Relaxed structures: Mo(110) on LiTaO3(11−20) (lithium niobate structure)

The metal film is strained to fit the substrate, and the learned potential PET-MAD placed it. DFT then relaxed the substrate's upper half and the film's two nearest planes, with the rest of the film rigid.

The substrate's slab alone (8 Li, 24 O and 8 Ta atoms), relaxed in r2SCAN+rVV10:
40
Lattice="0.4814 5.4349 0 -7.4793 0 0 0 0 29.7576" pbc="T T F"
Li -6.221 3.917 5.5
O -5.466 0.146 5.868
O -7.205 2.365 6.185
O -0.092 4.885 6.548
Ta -6.665 0.72 7.097
O -2.742 3.482 7.128
Li -3.553 5.169 7.16
Ta -0.966 3.341 7.436
O -0.912 1.531 8.319
O -5.316 4.712 8.332
Li -4.297 3.025 8.436
O -5.748 1.802 8.541
O -0.644 4.174 9.078
O -3.409 0.478 9.152
Ta -5.335 0.293 9.916
Ta -1.669 0.529 9.919
Li -7.16 2.681 9.97
O -7.137 0.518 10.551
O -1.796 2.179 10.812
O -4.475 4.129 10.864
O -4.667 1.389 11.469
O -1.599 4.946 11.547
O -6.9 3.215 11.818
Ta -5.086 2.954 12.447
Li -6.964 5.412 12.356
Ta -1.357 3.246 12.478
Li -3.331 5.356 12.5
O -3.179 3.255 13.086
O -0.947 1.447 13.286
O -5.342 4.852 13.291
O -5.504 2.157 14.127
O -0.705 4.174 14.054
O -3.451 0.421 14.596
Ta -5.409 0.151 14.936
Ta -1.511 0.692 14.882
Li -7.109 2.892 15.181
Li -3.446 2.929 15.183
O -7.173 0.583 15.637
O -1.814 2.196 15.822
O -4.661 4.154 15.964

The substrate's slab alone (8 Li, 24 O and 8 Ta atoms), relaxed in r2SCAN+rVV10:
40
Lattice="0.4814 5.4349 0 -7.4793 0 0 0 0 29.7576" pbc="T T F"
Li -6.221 3.917 5.5
O -5.466 0.146 5.868
O -7.205 2.365 6.185
O -0.092 4.885 6.548
Ta -6.665 0.72 7.097
O -2.742 3.482 7.128
Li -3.553 5.169 7.16
Ta -0.966 3.341 7.436
O -0.912 1.531 8.319
O -5.316 4.712 8.332
Li -4.297 3.025 8.436
O -5.748 1.802 8.541
O -0.644 4.174 9.078
O -3.409 0.478 9.152
Ta -5.335 0.293 9.916
Ta -1.669 0.529 9.919
Li -7.16 2.681 9.97
O -7.137 0.518 10.551
O -1.796 2.179 10.812
O -4.467 4.167 10.91
O -4.682 1.414 11.465
O -1.635 4.931 11.518
O -6.883 3.254 11.838
Li -3.416 5.263 12.311
Li -6.911 5.401 12.387
Ta -5.092 2.931 12.514
Ta -1.356 3.245 12.47
O -3.166 3.2 13.117
O -0.908 1.45 13.286
O -5.216 4.856 13.346
O -0.74 4.259 13.993
O -5.589 2.127 14.15
O -3.374 0.661 14.922
Ta -1.408 0.734 14.926
Ta -5.326 0.122 15.025
Li -7.158 3.187 15.246
Li -3.24 2.835 15.277
O -7.146 0.234 15.698
O -1.404 2.306 15.828
O -4.432 4.094 15.952

The strained film alone (24 Mo atoms), relaxed in r2SCAN+rVV10:
24
Lattice="0.4814 5.4349 0 -7.4793 0 0 0 0 29.7576" pbc="T T F"
Mo -6.178 0.818 18.106
Mo -3.604 1.724 18.106
Mo -1.031 2.63 18.106
Mo -5.937 3.536 18.106
Mo -3.364 4.442 18.106
Mo -0.79 5.348 18.106
Mo -2.441 0.813 20.257
Mo 0.132 1.719 20.257
Mo -4.774 2.624 20.257
Mo -2.2 3.53 20.257
Mo 0.373 4.436 20.257
Mo -4.533 5.342 20.257
Mo -6.181 0.811 22.52
Mo -3.608 1.717 22.52
Mo -1.035 2.622 22.52
Mo -5.941 3.528 22.52
Mo -3.367 4.434 22.52
Mo -0.794 5.34 22.52
Mo -2.442 0.811 24.743
Mo 0.132 1.717 24.743
Mo -4.774 2.622 24.743
Mo -2.201 3.528 24.743
Mo 0.372 4.434 24.743
Mo -4.534 5.34 24.743
